Relaxed structures: Pnnm FeAs2(101) on Pbam PbZrO3(001)

2 cells of FeAs2(101) on 1 of PbZrO3(001), with [010] along [100]; the film is strained by −1.2% and −1.2% in the plane and +0.4% along its normal. The learned potential PET-MAD placed the film on the substrate, for up to three pairs of terminations. DFT then relaxed up to 6 Å on each side of the interface, with the rest of the substrate held and the rest of the film rigid, and the same atoms of each slab alone.

The strained slab of Pnnm FeAs2(101) alone (72 As and 36 Fe atoms), relaxed in r2SCAN+rVV10:
108
Lattice="5.8805 0 0 0 11.8044 0 0 0 34.56" pbc="T T F"
As 4.975 2.365 6.818
As 3.72 5.317 6.818
As 4.975 8.268 6.819
As 3.72 11.219 6.82
Fe 5.748 0.285 7.304
Fe 2.948 3.236 7.305
Fe 5.747 6.186 7.306
Fe 2.947 9.137 7.304
As 2.051 1.126 7.53
As 0.764 4.077 7.529
As 2.05 7.028 7.529
As 0.764 9.979 7.529
As 4.998 1.019 9.306
As 3.696 3.97 9.307
As 4.998 6.921 9.307
As 3.696 9.872 9.307
Fe 2.863 1.809 9.733
Fe 5.831 4.761 9.733
Fe 2.863 7.711 9.733
Fe 5.831 10.663 9.733
As 0.751 2.648 10.173
As 2.063 5.597 10.174
As 0.751 8.55 10.173
As 2.063 11.5 10.174
As 3.688 2.598 11.799
As 5.009 5.556 11.798
As 3.688 8.5 11.799
As 5.009 11.459 11.798
Fe 2.878 0.458 12.255
Fe 5.818 3.411 12.256
Fe 2.878 6.36 12.255
Fe 5.818 9.313 12.256
As 0.75 1.278 12.704
As 2.069 4.22 12.706
As 0.75 7.18 12.704
As 2.069 10.122 12.706
As 3.688 1.241 14.323
As 5.009 4.199 14.322
As 3.688 7.144 14.323
As 5.009 10.102 14.322
Fe 5.818 2.054 14.78
Fe 2.878 5.004 14.779
Fe 5.818 7.957 14.78
Fe 2.878 10.906 14.779
As 2.069 2.863 15.23
As 0.75 5.823 15.228
As 2.069 8.765 15.23
As 0.75 11.725 15.228
As 5.009 2.843 16.846
As 3.688 5.787 16.847
As 5.009 8.745 16.846
As 3.688 11.689 16.847
Fe 5.818 0.697 17.305
Fe 2.878 3.647 17.303
Fe 5.818 6.6 17.305
Fe 2.878 9.549 17.303
As 2.069 1.506 17.755
As 0.75 4.466 17.752
As 2.069 7.408 17.755
As 0.75 10.368 17.752
As 5.009 1.486 19.37
As 3.688 4.43 19.371
As 5.009 7.388 19.37
As 3.688 10.332 19.371
Fe 2.878 2.29 19.827
Fe 5.818 5.243 19.829
Fe 2.878 8.192 19.827
Fe 5.818 11.145 19.829
As 2.069 0.149 20.279
As 0.75 3.109 20.276
As 2.069 6.051 20.279
As 0.75 9.011 20.276
As 5.009 0.129 21.894
As 3.688 3.073 21.895
As 5.009 6.031 21.894
As 3.688 8.975 21.895
Fe 2.878 0.933 22.352
Fe 5.818 3.886 22.353
Fe 2.878 6.835 22.352
Fe 5.818 9.788 22.353
As 0.75 1.752 22.8
As 2.069 4.694 22.803
As 0.75 7.654 22.8
As 2.069 10.597 22.803
As 3.702 1.677 24.437
As 4.998 4.632 24.438
As 3.702 7.58 24.437
As 4.998 10.534 24.438
Fe 5.811 2.526 24.847
Fe 2.89 5.475 24.848
Fe 5.811 8.428 24.847
Fe 2.89 11.377 24.848
As 0.751 0.378 25.29
As 2.071 3.324 25.292
As 0.751 6.28 25.29
As 2.071 9.226 25.292
As 3.711 0.237 27.156
As 4.993 3.19 27.157
As 3.711 6.139 27.156
As 4.993 9.092 27.157
Fe 5.878 1.085 27.307
Fe 2.828 4.035 27.306
Fe 5.878 6.987 27.307
Fe 2.828 9.937 27.306
As 2.03 1.954 27.748
As 0.796 4.909 27.75
As 2.03 7.856 27.748
As 0.796 10.812 27.75

The interface (72 As, 36 Fe, 72 O, 24 Pb and 24 Zr atoms), relaxed in r2SCAN+rVV10:
228
Lattice="5.8805 0 0 0 11.8044 0 0 0 60.48" pbc="T T F"
Pb 1.123 1.361 7.44
Pb 4.069 4.543 7.448
Pb 1.805 7.257 7.456
Pb 4.75 10.448 7.455
O 4.814 0.945 7.579
O 1.878 4.953 7.58
O 3.997 6.843 7.581
O 1.06 10.867 7.581
O 0.334 2.697 9.261
O 3.272 3.201 9.259
O 2.614 8.608 9.26
O 5.556 9.095 9.255
Zr 4.384 1.483 9.546
Zr 1.443 4.419 9.546
Zr 4.435 7.383 9.545
Zr 1.496 10.324 9.546
O 5.875 5.896 9.614
O 2.944 11.802 9.616
O 2.935 5.903 10.084
O 5.878 11.8 10.085
Pb 1.174 1.439 11.62
O 4.551 1.85 11.608
O 1.608 4.05 11.608
Pb 4.113 4.468 11.621
Pb 1.763 7.347 11.623
O 4.275 7.749 11.608
O 1.337 9.956 11.608
Pb 4.701 10.369 11.623
O 0 0 13.272
O 2.94 5.902 13.272
O 2.94 0 13.479
O 0 5.902 13.479
Zr 4.36 1.469 13.66
Zr 1.42 4.433 13.66
Zr 4.46 7.371 13.66
Zr 1.52 10.335 13.66
O 0.182 2.816 13.925
O 3.122 3.086 13.925
O 2.759 8.718 13.925
O 5.699 8.989 13.925
O 4.705 1.11 15.711
Pb 1.231 1.52 15.711
Pb 4.172 4.382 15.711
O 1.764 4.792 15.711
O 4.116 7.013 15.711
Pb 1.709 7.422 15.711
Pb 4.649 10.284 15.711
O 1.176 10.694 15.711
O 0.182 2.816 17.497
O 3.122 3.086 17.497
O 2.759 8.718 17.497
O 5.699 8.989 17.497
Zr 4.36 1.469 17.762
Zr 1.42 4.433 17.762
Zr 4.46 7.371 17.762
Zr 1.52 10.335 17.762
O 2.94 0 17.943
O 0 5.902 17.943
O 0 0 18.15
O 2.94 5.902 18.15
Pb 1.189 1.45 19.808
O 4.562 1.858 19.808
O 1.622 4.045 19.808
Pb 4.129 4.452 19.808
Pb 1.752 7.352 19.808
O 4.259 7.76 19.808
O 1.319 9.947 19.808
Pb 4.692 10.354 19.808
O 0 0 21.465
O 2.94 5.902 21.465
O 2.94 0 21.672
O 0 5.902 21.672
Zr 4.36 1.469 21.853
Zr 1.42 4.433 21.853
Zr 4.46 7.371 21.853
Zr 1.52 10.335 21.853
O 0.182 2.816 22.118
O 3.122 3.086 22.118
O 2.759 8.718 22.118
O 5.699 8.989 22.118
O 4.705 1.11 23.904
Pb 1.231 1.52 23.904
Pb 4.172 4.382 23.904
O 1.764 4.792 23.904
O 4.116 7.013 23.904
Pb 1.709 7.422 23.904
Pb 4.649 10.284 23.904
O 1.176 10.694 23.904
O 3.097 3.053 25.637
O 2.809 8.758 25.633
O 5.745 8.935 25.65
O 0.16 2.829 25.683
Zr 1.447 4.419 25.944
Zr 1.491 10.315 25.94
Zr 4.367 1.481 25.959
Zr 4.401 7.389 25.966
O 2.934 0.002 26.173
O 0.006 5.902 26.193
O 5.863 11.778 26.349
O 2.941 5.903 26.351
Pb 1.238 1.381 28.012
O 4.515 1.852 28.037
O 1.603 4.005 27.985
Pb 4.269 4.522 28.013
Pb 1.37 7.246 28.005
O 4.48 7.766 28.04
O 1.469 9.871 27.976
Pb 4.479 10.447 27.987
O 5.833 5.791 29.525
O 5.832 11.686 29.526
O 2.917 0.037 29.601
O 2.913 5.944 29.599
Zr 1.47 4.427 29.946
Zr 1.533 10.321 29.924
Zr 4.33 1.448 30.033
Zr 4.366 7.353 30.014
O 0.234 2.708 30.238
O 3.133 3.084 30.327
O 0.236 8.627 30.268
O 3.128 8.966 30.34
As 0.71 2.392 32.113
As 0.707 8.302 32.121
Fe 2.844 3.219 32.417
As 2.04 5.421 32.433
Fe 2.842 9.122 32.434
As 2.03 11.317 32.438
Fe 5.852 0.307 32.685
Fe 5.859 6.209 32.688
As 4.979 4.107 32.88
As 4.976 10.01 32.888
As 3.725 1.149 32.958
As 3.733 7.054 32.958
As 2.022 3.994 34.622
As 2.023 9.897 34.629
As 0.695 1.069 34.699
As 0.698 6.969 34.701
Fe 2.851 1.878 35.082
Fe 5.763 4.79 35.08
Fe 2.853 7.779 35.083
Fe 5.764 10.695 35.084
As 4.959 2.692 35.541
As 3.648 5.635 35.533
As 4.961 8.594 35.541
As 3.648 11.538 35.535
As 2.038 2.644 37.155
As 0.716 5.588 37.156
As 2.038 8.546 37.155
As 0.716 11.49 37.156
Fe 2.846 0.499 37.613
Fe 5.787 3.448 37.612
Fe 2.846 6.401 37.613
Fe 5.787 9.35 37.612
As 4.978 1.307 38.063
As 3.659 4.267 38.061
As 4.978 7.209 38.063
As 3.659 10.169 38.061
As 2.038 1.287 39.679
As 0.716 4.231 39.68
As 2.038 7.189 39.679
As 0.716 10.133 39.68
Fe 5.787 2.091 40.136
Fe 2.846 5.044 40.138
Fe 5.787 7.993 40.136
Fe 2.846 10.946 40.138
As 3.659 2.91 40.585
As 4.978 5.853 40.588
As 3.659 8.812 40.585
As 4.978 11.755 40.588
As 0.716 2.874 42.204
As 2.038 5.832 42.203
As 0.716 8.776 42.204
As 2.038 11.735 42.203
Fe 5.787 0.734 42.66
Fe 2.846 3.687 42.662
Fe 5.787 6.636 42.66
Fe 2.846 9.589 42.662
As 3.659 1.554 43.109
As 4.978 4.496 43.112
As 3.659 7.456 43.109
As 4.978 10.398 43.112
As 0.716 1.517 44.728
As 2.038 4.476 44.727
As 0.716 7.42 44.728
As 2.038 10.378 44.727
Fe 2.846 2.33 45.186
Fe 5.787 5.279 45.184
Fe 2.846 8.232 45.186
Fe 5.787 11.182 45.184
As 3.659 0.197 45.633
As 4.978 3.139 45.636
As 3.659 6.099 45.633
As 4.978 9.041 45.636
As 0.716 0.161 47.252
As 2.038 3.119 47.252
As 0.716 6.063 47.252
As 2.038 9.021 47.252
Fe 2.846 0.973 47.71
Fe 5.787 3.923 47.709
Fe 2.846 6.876 47.71
Fe 5.787 9.825 47.709
As 4.978 1.782 48.16
As 3.659 4.742 48.158
As 4.978 7.684 48.16
As 3.659 10.644 48.158
As 2.026 1.72 49.795
As 0.73 4.667 49.794
As 2.026 7.622 49.795
As 0.73 10.569 49.794
Fe 5.799 2.562 50.205
Fe 2.839 5.516 50.204
Fe 5.799 8.464 50.205
Fe 2.839 11.418 50.204
As 4.98 0.411 50.649
As 3.659 3.367 50.648
As 4.98 6.313 50.649
As 3.659 9.27 50.648
As 2.021 0.278 52.514
As 0.739 3.226 52.513
As 2.021 6.18 52.514
As 0.739 9.129 52.513
Fe 5.737 1.122 52.664
Fe 2.906 4.075 52.665
Fe 5.737 7.024 52.664
Fe 2.906 9.977 52.665
As 3.704 1.997 53.107
As 4.939 4.943 53.106
As 3.704 7.899 53.107
As 4.939 10.845 53.106

The interface (72 As, 36 Fe, 72 O, 24 Pb and 24 Zr atoms), relaxed in r2SCAN+rVV10:
228
Lattice="5.8805 0 0 0 11.8044 0 0 0 60.48" pbc="T T F"
O 0.055 2.835 7.412
O 2.994 3.064 7.413
O 2.888 8.742 7.41
O 5.832 8.959 7.399
O 2.938 0.002 7.686
Zr 4.312 1.585 7.713
Zr 1.372 4.317 7.715
O 5.872 5.895 7.692
Zr 4.505 7.492 7.713
Zr 1.564 10.216 7.716
O 2.937 5.903 7.996
O 0.001 11.802 7.996
Pb 1.255 1.322 9.512
Pb 4.201 4.589 9.508
Pb 1.68 7.224 9.52
Pb 4.617 10.495 9.527
O 4.401 1.775 9.653
O 1.453 4.12 9.654
O 4.426 7.681 9.654
O 1.484 10.019 9.655
O 2.937 5.905 11.248
O 0.002 0 11.251
O 5.878 5.901 11.589
O 2.945 11.802 11.587
Zr 4.368 1.481 11.73
Zr 1.427 4.426 11.729
Zr 4.452 7.381 11.729
Zr 1.513 10.328 11.729
O 0.182 2.816 11.986
O 3.122 3.086 11.986
O 2.759 8.718 11.986
O 5.699 8.989 11.986
O 4.705 1.11 13.772
Pb 1.231 1.52 13.772
Pb 4.172 4.382 13.772
O 1.764 4.792 13.772
O 4.116 7.013 13.772
Pb 1.709 7.422 13.772
Pb 4.649 10.284 13.772
O 1.176 10.694 13.772
O 0.182 2.816 15.558
O 3.122 3.086 15.558
O 2.759 8.718 15.558
O 5.699 8.989 15.558
Zr 4.36 1.469 15.824
Zr 1.42 4.433 15.824
Zr 4.46 7.371 15.824
Zr 1.52 10.335 15.824
O 2.94 0 16.004
O 0 5.902 16.004
O 0 0 16.211
O 2.94 5.902 16.211
Pb 1.189 1.45 17.869
O 4.562 1.858 17.869
O 1.622 4.045 17.869
Pb 4.129 4.452 17.869
Pb 1.752 7.352 17.869
O 4.259 7.76 17.869
O 1.319 9.947 17.869
Pb 4.692 10.354 17.869
O 0 0 19.527
O 2.94 5.902 19.527
O 2.94 0 19.733
O 0 5.902 19.733
Zr 4.36 1.469 19.914
Zr 1.42 4.433 19.914
Zr 4.46 7.371 19.914
Zr 1.52 10.335 19.914
O 0.182 2.816 20.179
O 3.122 3.086 20.179
O 2.759 8.718 20.179
O 5.699 8.989 20.179
O 4.705 1.11 21.965
Pb 1.231 1.52 21.965
Pb 4.172 4.382 21.965
O 1.764 4.792 21.965
O 4.116 7.013 21.965
Pb 1.709 7.422 21.965
Pb 4.649 10.284 21.965
O 1.176 10.694 21.965
O 0.182 2.816 23.751
O 3.122 3.086 23.751
O 2.759 8.718 23.751
O 5.699 8.989 23.751
Zr 4.36 1.469 24.016
Zr 1.42 4.433 24.016
Zr 4.46 7.371 24.016
Zr 1.52 10.335 24.016
O 2.94 0 24.197
O 0 5.902 24.197
O 0 0 24.404
O 2.94 5.902 24.404
Pb 1.184 1.483 26.049
Pb 1.733 7.324 26.027
O 4.512 1.809 26.07
O 1.625 4.046 26.051
Pb 4.149 4.45 26.056
O 4.255 7.773 26.055
O 1.372 9.956 26.075
Pb 4.673 10.366 26.057
O 0.043 0.023 27.729
O 2.966 5.884 27.749
O 5.879 5.908 27.7
Zr 4.41 1.509 28.13
Zr 1.388 4.43 28.104
Zr 4.48 7.353 28.083
Zr 1.481 10.309 28.117
O 3.066 11.687 28.106
O 0.112 2.861 28.215
O 5.67 9.043 28.275
O 2.993 2.989 28.401
O 2.876 8.805 28.452
Pb 4.358 10.274 29.88
Pb 1.514 1.392 29.988
Pb 4.253 4.502 30.055
Pb 1.634 7.248 30.088
O 4.745 1.257 30.187
O 1.243 4.644 30.197
O 4.595 7.142 30.175
O 1.118 10.579 30.185
As 5.154 1.122 32.04
As 0.737 4.106 32.023
As 5.136 7.013 32.042
As 0.731 10.007 32.008
Fe 1.416 1.961 32.553
Fe 4.452 4.889 32.603
Fe 1.412 7.862 32.56
Fe 4.442 10.787 32.565
As 3.544 2.796 32.877
As 2.323 5.756 32.917
As 3.534 8.683 32.904
As 2.314 11.656 32.902
As 0.635 2.657 34.59
As 5.221 5.601 34.621
As 0.626 8.561 34.59
As 5.206 11.499 34.602
Fe 1.457 0.505 35.029
Fe 4.389 3.452 35.044
Fe 1.459 6.414 35.048
Fe 4.383 9.359 35.035
As 3.581 1.337 35.481
As 2.262 4.287 35.485
As 3.585 7.236 35.493
As 2.253 10.183 35.484
As 0.645 1.302 37.102
As 5.204 4.246 37.103
As 0.645 7.204 37.102
As 5.204 10.148 37.103
Fe 4.394 2.106 37.559
Fe 1.453 5.059 37.56
Fe 4.394 8.008 37.559
Fe 1.453 10.961 37.56
As 2.266 2.925 38.008
As 3.585 5.867 38.011
As 2.266 8.828 38.008
As 3.585 11.77 38.011
As 5.204 2.889 39.627
As 0.645 5.847 39.626
As 5.204 8.791 39.627
As 0.645 11.75 39.626
Fe 4.394 0.749 40.083
Fe 1.453 3.702 40.085
Fe 4.394 6.651 40.083
Fe 1.453 9.604 40.085
As 2.266 1.568 40.532
As 3.585 4.511 40.535
As 2.266 7.471 40.532
As 3.585 10.413 40.535
As 5.204 1.532 42.151
As 0.645 4.49 42.151
As 5.204 7.435 42.151
As 0.645 10.393 42.151
Fe 1.453 2.345 42.609
Fe 4.394 5.295 42.607
Fe 1.453 8.247 42.609
Fe 4.394 11.197 42.607
As 2.266 0.212 43.057
As 3.585 3.154 43.059
As 2.266 6.114 43.057
As 3.585 9.056 43.059
As 5.204 0.175 44.675
As 0.645 3.134 44.675
As 5.204 6.078 44.675
As 0.645 9.036 44.675
Fe 1.453 0.988 45.133
Fe 4.394 3.938 45.132
Fe 1.453 6.891 45.133
Fe 4.394 9.84 45.132
As 3.585 1.797 45.583
As 2.266 4.757 45.581
As 3.585 7.699 45.583
As 2.266 10.659 45.581
As 0.645 1.777 47.199
As 5.204 4.721 47.199
As 0.645 7.679 47.199
As 5.204 10.623 47.199
Fe 4.394 2.581 47.656
Fe 1.453 5.534 47.657
Fe 4.394 8.483 47.656
Fe 1.453 11.436 47.657
As 3.585 0.44 48.107
As 2.266 3.4 48.105
As 3.585 6.342 48.107
As 2.266 9.302 48.105
As 0.633 0.378 49.742
As 5.218 3.325 49.742
As 0.633 6.28 49.742
As 5.218 9.227 49.742
Fe 4.406 1.22 50.152
Fe 1.446 4.174 50.151
Fe 4.406 7.122 50.152
Fe 1.446 10.076 50.151
As 2.266 2.025 50.595
As 3.587 4.971 50.596
As 2.266 7.928 50.595
As 3.587 10.874 50.596
As 5.227 1.884 52.46
As 0.628 4.838 52.461
As 5.227 7.787 52.46
As 0.628 10.74 52.461
Fe 1.513 2.733 52.612
Fe 4.344 5.683 52.611
Fe 1.513 8.635 52.612
Fe 4.344 11.585 52.611
As 2.312 0.655 53.054
As 3.546 3.601 53.053
As 2.312 6.557 53.054
As 3.546 9.504 53.053
